Relaxed structures from a DFT study of P on Si's site at the perfect screw dislocation in SiC (F-43m)

They can include metastable forms and reference structures, such as a clean host or a free molecule. Learned potentials proposed many of the starting structures, and made any amorphous part.

The defect in the dipole's cell (C288PSi287, net moment 0.3 μB), relaxed in r2SCAN:
576
Lattice="16.3671 -15.1168 1.5399 15.8743 15.1168 -1.5401 0 0 12.3218" pbc="T T T"
Si 23.153 7.869 -0.746
C 10.64 7.191 -0.568
C 21.361 7.27 -0.588
Si 10.642 5.306 -0.519
Si 12.423 7.83 -0.465
Si 19.55 10.424 -0.459
C 14.234 4.708 -0.383
C 19.579 4.76 -0.439
Si 16.008 5.358 -0.378
C 15.999 7.244 -0.411
Si 17.778 7.892 -0.44
C 12.419 9.715 -0.436
C 17.77 9.779 -0.398
Si 14.194 10.364 -0.366
Si 14.261 2.822 -0.273
C 14.173 12.25 -0.254
Si 15.937 12.909 -0.222
Si 31.342 0.305 0.019
C 15.878 14.795 -0.026
C 10.924 -0.392 0.05
Si 4.422 0.367 0.07
C 19.773 -2.81 0.311
Si 10.879 -2.281 0.298
C 4.373 2.248 0.3
Si 27.694 2.782 0.324
Si 21.545 -2.169 0.37
C 25.906 2.115 0.412
C 9.129 -2.991 0.526
Si 6.147 2.867 0.505
Si 9.095 -4.819 0.603
C 6.142 4.755 0.584
C 23.401 -5.345 0.667
Si 24.063 5.344 0.694
C 24.064 7.227 0.74
C 7.285 -5.365 0.843
Si 7.937 5.34 0.816
C 7.942 7.23 0.771
Si 25.188 -4.749 0.908
C 22.263 4.771 0.928
Si 9.736 7.829 0.927
C 25.167 -2.82 0.983
Si 22.242 2.917 0.995
Si 20.462 7.906 0.988
C 20.461 9.795 1.035
Si 5.422 -2.138 1.146
C 8.271 -0.462 1.123
C 9.804 2.145 1.075
C 11.551 4.685 1.066
Si 13.329 5.328 1.132
Si 18.681 5.385 1.11
C 13.321 7.214 1.093
C 18.679 7.27 1.083
Si 15.099 7.861 1.129
Si 11.52 10.342 1.089
C 3.65 -2.801 1.203
Si 26.959 -2.256 1.211
C 20.486 2.255 1.211
Si 11.574 2.796 1.177
C 16.907 4.737 1.171
C 15.09 9.747 1.166
Si 16.864 10.397 1.168
C 15.164 2.194 1.305
Si 16.926 2.852 1.28
C 16.837 12.283 1.283
Si 20.478 0.376 1.438
C 26.85 -0.377 1.459
C 18.76 -0.292 1.539
Si 9.948 0.266 1.464
Si 15.226 0.308 1.512
Si 28.66 0.279 1.545
C 13.475 -0.351 1.558
C 5.317 -0.257 1.578
Si 1.751 0.338 1.551
Si 13.52 -2.236 1.75
C 15.409 -12.923 1.75
Si 17.176 -12.268 1.774
C 17.088 -2.833 1.77
Si 18.851 -2.177 1.784
C 28.6 2.161 1.811
Si 3.474 2.874 1.843
C 17.154 -10.38 1.881
Si 13.576 -9.794 1.918
Si 18.93 -9.735 1.943
Si 15.347 -7.258 1.921
C 15.338 -5.371 1.885
Si 17.113 -4.72 1.883
C 11.757 -2.889 1.854
C 11.791 -10.443 1.983
C 13.567 -7.906 1.957
C 18.926 -7.846 1.969
C 20.706 -5.318 2.016
Si 11.765 -4.773 1.96
C 22.505 -2.795 2.049
Si 8.182 -2.25 2.012
Si 9.984 -7.287 2.123
Si 20.708 -7.21 2.065
C 9.986 -5.409 2.123
Si 22.497 -4.703 2.146
Si 6.997 0.444 2.108
C 7.053 2.308 2.098
Si 24.996 2.795 2.087
C 24.97 4.681 2.164
Si 23.156 7.878 2.334
Si 6.377 -4.697 2.445
C 8.857 4.699 2.429
C 26.105 -5.405 2.465
C 6.386 -2.796 2.541
P 23.111 0.438 2.485
C 23.165 2.246 2.504
Si 8.859 2.805 2.495
Si 21.359 5.392 2.505
C 10.635 7.208 2.513
C 21.363 7.272 2.494
Si 24.296 -2.265 2.562
C 19.581 4.761 2.643
Si 10.644 5.317 2.562
Si 12.421 7.837 2.615
Si 17.776 7.889 2.641
C 12.412 9.724 2.645
Si 19.549 10.418 2.621
C 27.876 -2.89 2.735
C 14.23 4.703 2.698
Si 16.006 5.355 2.703
C 15.998 7.241 2.669
C 17.769 9.775 2.681
Si 14.189 10.368 2.715
Si 2.728 -2.177 2.808
Si 29.642 -2.238 2.841
C 12.48 2.161 2.781
C 17.829 2.227 2.841
Si 14.254 2.815 2.809
Si 19.588 2.882 2.752
C 14.164 12.255 2.827
Si 15.93 12.91 2.86
C 29.591 -0.352 3.035
C 21.486 -0.23 3.002
Si 12.535 0.279 3.047
Si 17.873 0.342 3.043
C 10.732 -0.376 3.135
C 2.629 -0.294 3.059
C 16.131 -0.32 3.079
Si 26.076 0.275 3.122
Si 31.346 0.306 3.082
Si 4.364 0.358 3.143
C 15.865 14.796 3.059
C 18.075 -12.892 3.292
Si 14.503 -12.301 3.324
C 14.423 -2.866 3.306
Si 16.185 -2.206 3.274
C 14.477 -10.413 3.435
Si 16.255 -9.762 3.43
Si 14.44 -4.751 3.417
C 19.781 -2.788 3.389
Si 10.836 -2.252 3.378
C 24.359 -0.436 3.448
C 4.371 2.25 3.381
Si 27.701 2.797 3.416
C 19.828 -10.358 3.49
C 16.247 -7.873 3.463
Si 12.67 -7.286 3.515
Si 18.026 -7.226 3.492
C 12.667 -5.402 3.486
C 18.02 -5.334 3.45
Si 19.801 -4.691 3.512
Si 21.557 -2.153 3.458
C 25.922 2.144 3.517
Si 10.893 -9.811 3.57
Si 21.607 -9.727 3.629
C 10.887 -7.93 3.618
C 21.608 -7.844 3.638
C 9.047 -2.821 3.602
Si 6.136 2.923 3.596
C 23.405 -5.36 3.748
Si 9.066 -4.744 3.68
C 6.138 4.784 3.672
Si 23.4 -7.248 3.797
Si 24.059 5.34 3.777
C 24.063 7.226 3.816
C 7.28 -5.348 3.923
Si 7.94 5.346 3.898
C 7.942 7.235 3.854
Si 25.215 -4.812 3.983
C 22.267 4.745 4.003
Si 9.735 7.834 4.024
C 25.243 -2.974 4.054
Si 22.258 2.867 4.109
C 11.545 4.676 4.146
Si 20.458 7.904 4.068
C 20.454 9.788 4.117
Si 5.423 -2.16 4.224
C 9.785 2.117 4.177
Si 13.327 5.324 4.212
Si 18.679 5.384 4.191
C 13.32 7.212 4.171
C 18.677 7.268 4.164
Si 15.099 7.861 4.209
C 15.091 9.747 4.244
Si 11.517 10.342 4.182
Si 16.866 10.398 4.247
C 3.649 -2.812 4.281
Si 27.001 -2.281 4.289
C 20.492 2.25 4.295
Si 11.565 2.782 4.265
C 16.907 4.736 4.252
C 15.163 2.194 4.382
Si 16.926 2.851 4.359
C 16.84 12.285 4.36
C 27.03 -0.394 4.539
Si 20.549 0.379 4.538
C 13.473 -0.354 4.606
C 5.259 -0.292 4.635
C 18.794 -0.285 4.604
Si 1.748 0.337 4.642
Si 15.222 0.307 4.573
Si 28.734 0.277 4.627
Si 6.979 0.416 4.624
Si 9.902 0.241 4.722
C 15.409 -12.924 4.827
Si 13.516 -2.239 4.817
Si 17.176 -12.269 4.852
C 11.752 -2.896 4.911
C 17.092 -2.829 4.852
Si 18.858 -2.169 4.868
C 28.617 2.161 4.891
Si 3.473 2.874 4.926
C 17.154 -10.382 4.96
Si 13.578 -9.789 5.001
Si 18.93 -9.737 5.022
C 13.569 -7.903 5.039
C 18.924 -7.85 5.048
Si 15.348 -7.255 5.003
C 15.34 -5.368 4.967
Si 11.763 -4.778 5.028
Si 17.115 -4.718 4.966
C 11.796 -10.434 5.068
Si 20.706 -7.216 5.144
C 20.701 -5.328 5.094
C 22.488 -2.821 5.111
C 24.363 -0.455 5.131
Si 9.983 -7.29 5.185
C 9.983 -5.41 5.172
Si 22.487 -4.713 5.219
C 7.042 2.24 5.156
Si 24.959 2.807 5.185
C 24.97 4.696 5.248
Si 8.175 -2.301 5.269
Si 23.153 7.87 5.415
Si 6.367 -4.711 5.534
Si 24.291 -2.292 5.477
C 8.848 4.692 5.508
C 26.101 -5.399 5.574
C 6.367 -2.823 5.643
C 8.264 -0.471 5.609
C 23.162 2.244 5.606
Si 8.839 2.797 5.573
Si 10.642 5.307 5.641
Si 21.358 5.394 5.576
C 10.639 7.193 5.591
C 21.361 7.27 5.569
C 19.58 4.759 5.721
C 15.999 7.244 5.75
Si 12.422 7.832 5.696
Si 17.778 7.891 5.721
C 12.418 9.717 5.724
Si 19.551 10.424 5.702
C 27.869 -2.892 5.838
Si 19.588 2.878 5.833
C 14.234 4.708 5.778
Si 16.008 5.358 5.783
C 17.77 9.778 5.762
Si 14.193 10.365 5.795
Si 2.733 -2.172 5.887
Si 29.636 -2.24 5.934
C 12.498 2.165 5.862
C 17.826 2.225 5.919
Si 14.262 2.822 5.888
C 14.172 12.251 5.906
Si 15.936 12.909 5.938
Si 26.017 0.249 6.03
C 29.586 -0.354 6.146
C 2.659 -0.288 6.143
C 21.382 -0.289 6.122
Si 12.618 0.279 6.124
Si 17.873 0.341 6.111
Si 23.097 0.424 6.139
C 15.877 14.795 6.134
C 10.924 -0.392 6.211
C 16.118 -0.32 6.153
Si 31.339 0.305 6.179
Si 4.422 0.367 6.231
C 18.073 -12.892 6.374
Si 14.509 -12.296 6.405
C 14.413 -2.861 6.385
Si 16.178 -2.206 6.352
C 14.481 -10.411 6.515
Si 16.256 -9.761 6.51
C 16.247 -7.875 6.543
C 18.017 -5.341 6.531
Si 14.436 -4.748 6.497
C 19.773 -2.81 6.472
Si 10.879 -2.281 6.459
Si 21.544 -2.16 6.534
C 4.373 2.248 6.461
Si 27.688 2.783 6.486
C 19.827 -10.357 6.572
Si 12.667 -7.28 6.596
Si 18.025 -7.229 6.572
C 12.66 -5.394 6.567
Si 19.796 -4.7 6.593
C 25.904 2.121 6.576
Si 10.888 -9.801 6.652
Si 21.607 -9.72 6.72
C 10.881 -7.913 6.699
C 21.608 -7.837 6.722
C 9.129 -2.991 6.686
Si 6.147 2.868 6.666
C 6.142 4.755 6.745
C 23.4 -5.343 6.828
Si 9.096 -4.818 6.764
Si 23.402 -7.238 6.879
Si 24.062 5.35 6.859
C 7.942 7.23 6.931
C 24.065 7.234 6.902
C 7.285 -5.364 7.003
Si 7.937 5.34 6.976
Si 25.185 -4.739 7.068
C 25.162 -2.809 7.143
C 22.259 4.785 7.085
Si 9.736 7.831 7.087
Si 20.463 7.905 7.148
C 9.804 2.145 7.236
Si 22.253 2.929 7.166
C 11.551 4.686 7.226
C 18.679 7.27 7.244
C 20.461 9.795 7.196
Si 11.518 10.344 7.249
Si 5.422 -2.138 7.307
C 8.271 -0.462 7.284
Si 11.575 2.797 7.338
C 16.908 4.737 7.332
Si 13.329 5.328 7.292
Si 18.682 5.385 7.271
C 13.321 7.215 7.253
Si 15.099 7.861 7.29
C 15.09 9.747 7.327
Si 16.864 10.397 7.329
C 3.65 -2.801 7.363
Si 26.955 -2.249 7.371
C 20.491 2.252 7.375
Si 16.927 2.851 7.441
C 16.837 12.283 7.443
C 15.164 2.194 7.466
C 26.844 -0.372 7.617
Si 9.948 0.266 7.625
Si 20.482 0.363 7.613
C 13.476 -0.351 7.718
C 5.317 -0.257 7.739
C 18.752 -0.293 7.695
Si 1.751 0.337 7.711
Si 15.227 0.308 7.671
Si 28.653 0.281 7.706
C 15.408 -12.924 7.911
Si 17.175 -12.268 7.935
C 17.085 -2.834 7.93
Si 13.521 -2.236 7.91
Si 18.848 -2.177 7.945
C 17.154 -10.381 8.041
C 15.337 -5.371 8.045
Si 17.111 -4.721 8.044
C 11.757 -2.888 8.015
C 28.599 2.162 7.972
Si 3.474 2.874 8.004
C 11.792 -10.441 8.144
Si 13.576 -9.794 8.079
Si 18.93 -9.735 8.103
C 13.567 -7.906 8.118
C 18.925 -7.847 8.129
Si 15.346 -7.258 8.082
Si 11.766 -4.772 8.121
Si 20.708 -7.209 8.226
C 20.706 -5.319 8.177
C 22.505 -2.793 8.212
Si 8.182 -2.25 8.173
Si 9.985 -7.285 8.284
C 9.987 -5.407 8.284
Si 22.496 -4.697 8.308
Si 6.997 0.444 8.269
C 7.053 2.308 8.259
Si 24.98 2.809 8.26
C 24.979 4.697 8.326
Si 23.156 7.88 8.495
C 26.104 -5.404 8.624
Si 6.378 -4.696 8.606
Si 23.116 0.446 8.65
C 8.857 4.698 8.59
C 6.386 -2.795 8.701
Si 24.299 -2.247 8.739
C 23.173 2.309 8.661
Si 8.859 2.805 8.656
Si 10.644 5.317 8.722
Si 21.36 5.396 8.665
C 10.635 7.208 8.673
C 21.363 7.276 8.656
C 19.581 4.762 8.804
C 15.998 7.241 8.83
Si 12.42 7.837 8.776
Si 17.777 7.889 8.801
C 12.411 9.724 8.805
C 17.769 9.775 8.842
Si 19.549 10.418 8.782
C 27.874 -2.887 8.894
C 12.48 2.161 8.942
Si 19.591 2.88 8.91
C 14.23 4.703 8.858
Si 16.006 5.355 8.863
Si 14.189 10.369 8.875
Si 2.728 -2.178 8.969
Si 29.64 -2.236 9.001
C 17.829 2.226 9.002
Si 14.254 2.815 8.969
C 14.163 12.256 8.987
Si 15.93 12.91 9.021
C 29.591 -0.351 9.194
C 2.629 -0.294 9.219
C 16.129 -0.321 9.241
C 21.438 -0.257 9.177
Si 12.536 0.279 9.207
Si 17.872 0.34 9.202
Si 31.346 0.307 9.241
C 15.865 14.797 9.219
C 10.733 -0.376 9.296
Si 26.069 0.269 9.291
Si 4.364 0.358 9.304
Si 16.183 -2.207 9.435
C 18.075 -12.892 9.453
Si 14.501 -12.301 9.485
C 14.422 -2.866 9.466
Si 10.836 -2.252 9.539
C 4.371 2.249 9.542
C 14.477 -10.413 9.595
Si 16.254 -9.762 9.59
C 16.246 -7.875 9.623
C 12.668 -5.4 9.647
C 18.017 -5.339 9.611
Si 14.44 -4.751 9.578
C 19.77 -2.801 9.551
Si 21.539 -2.142 9.607
C 24.389 -0.455 9.639
Si 27.7 2.798 9.576
C 19.827 -10.358 9.651
Si 10.895 -9.805 9.731
Si 12.671 -7.283 9.676
Si 18.025 -7.228 9.653
Si 19.796 -4.694 9.672
C 25.925 2.147 9.679
Si 21.607 -9.728 9.79
C 10.89 -7.925 9.779
C 21.607 -7.845 9.799
Si 9.066 -4.742 9.842
C 9.047 -2.82 9.763
Si 6.136 2.922 9.757
C 6.138 4.783 9.832
C 23.405 -5.362 9.909
Si 24.059 5.343 9.935
Si 23.399 -7.248 9.957
C 7.943 7.233 10.015
C 24.063 7.229 9.978
C 7.28 -5.346 10.085
Si 25.216 -4.819 10.146
Si 7.94 5.345 10.059
C 25.248 -2.988 10.222
Si 22.262 2.875 10.244
C 22.264 4.755 10.172
Si 9.736 7.83 10.186
Si 20.458 7.904 10.231
C 9.785 2.117 10.338
C 11.545 4.676 10.306
C 13.319 7.212 10.332
C 18.677 7.268 10.325
C 20.454 9.788 10.279
Si 11.518 10.339 10.343
C 3.65 -2.812 10.442
Si 5.423 -2.16 10.385
Si 11.565 2.782 10.426
C 16.907 4.737 10.413
Si 13.326 5.324 10.372
Si 18.679 5.385 10.351
Si 15.099 7.861 10.369
C 15.091 9.747 10.405
Si 16.866 10.398 10.408
Si 27.001 -2.283 10.451
C 15.163 2.194 10.543
C 20.493 2.252 10.455
Si 16.925 2.851 10.519
C 16.84 12.285 10.521
C 27.043 -0.393 10.703
Si 15.222 0.307 10.734
Si 20.535 0.374 10.676
C 13.473 -0.354 10.768
C 5.259 -0.292 10.796
C 18.784 -0.287 10.774
Si 1.749 0.337 10.803
Si 28.741 0.278 10.788
Si 6.979 0.416 10.785
Si 9.902 0.241 10.883
C 15.409 -12.923 10.988
Si 17.176 -12.269 11.013
C 17.089 -2.831 11.013
Si 13.516 -2.239 10.979
Si 18.853 -2.173 11.026
C 17.154 -10.382 11.121
C 15.339 -5.369 11.128
Si 17.113 -4.719 11.126
C 11.752 -2.895 11.072
C 28.619 2.162 11.051
Si 3.473 2.874 11.087
C 11.798 -10.432 11.229
Si 13.579 -9.789 11.162
Si 18.93 -9.737 11.183
C 13.569 -7.902 11.2
C 18.924 -7.851 11.209
Si 15.348 -7.255 11.164
Si 11.764 -4.777 11.189
Si 9.984 -7.288 11.346
Si 20.706 -7.217 11.304
C 9.983 -5.409 11.333
C 20.7 -5.329 11.255
C 22.487 -2.822 11.27
C 24.39 -0.474 11.328
C 7.042 2.24 11.317
Si 24.97 2.802 11.333
Si 22.486 -4.714 11.378
Si 8.175 -2.301 11.43
C 24.969 4.691 11.407
Si 24.296 -2.31 11.641
C 26.103 -5.406 11.737
Si 6.367 -4.71 11.695
Si 8.839 2.797 11.734
C 8.848 4.691 11.669
Si 21.357 5.393 11.737
C 6.367 -2.823 11.804
C 8.264 -0.472 11.77
C 23.163 2.236 11.763
C 27.872 -2.895 12
Si 2.733 -2.172 12.048
C 12.498 2.164 12.023
Si 19.585 2.881 11.985
Si 29.637 -2.241 12.095
C 17.826 2.226 12.081
Si 26.038 0.241 12.191
Si 23.071 0.429 12.223
C 29.591 -0.355 12.308
C 2.659 -0.288 12.304
C 16.117 -0.32 12.318
C 21.387 -0.29 12.289
Si 12.618 0.279 12.286
Si 17.87 0.341 12.273
C 18.073 -12.892 12.535
C 14.413 -2.861 12.546
Si 16.178 -2.206 12.514
Si 14.511 -12.296 12.565
C 14.481 -10.41 12.676
C 19.827 -10.357 12.733
Si 16.257 -9.761 12.671
C 16.247 -7.874 12.704
Si 18.025 -7.229 12.733
C 12.659 -5.394 12.728
C 18.017 -5.341 12.692
Si 14.436 -4.748 12.658
Si 10.889 -9.803 12.811
Si 12.667 -7.28 12.756
Si 19.796 -4.701 12.752
Si 21.607 -9.721 12.881
C 10.881 -7.914 12.859
C 21.608 -7.838 12.883
Si 23.402 -7.241 13.04
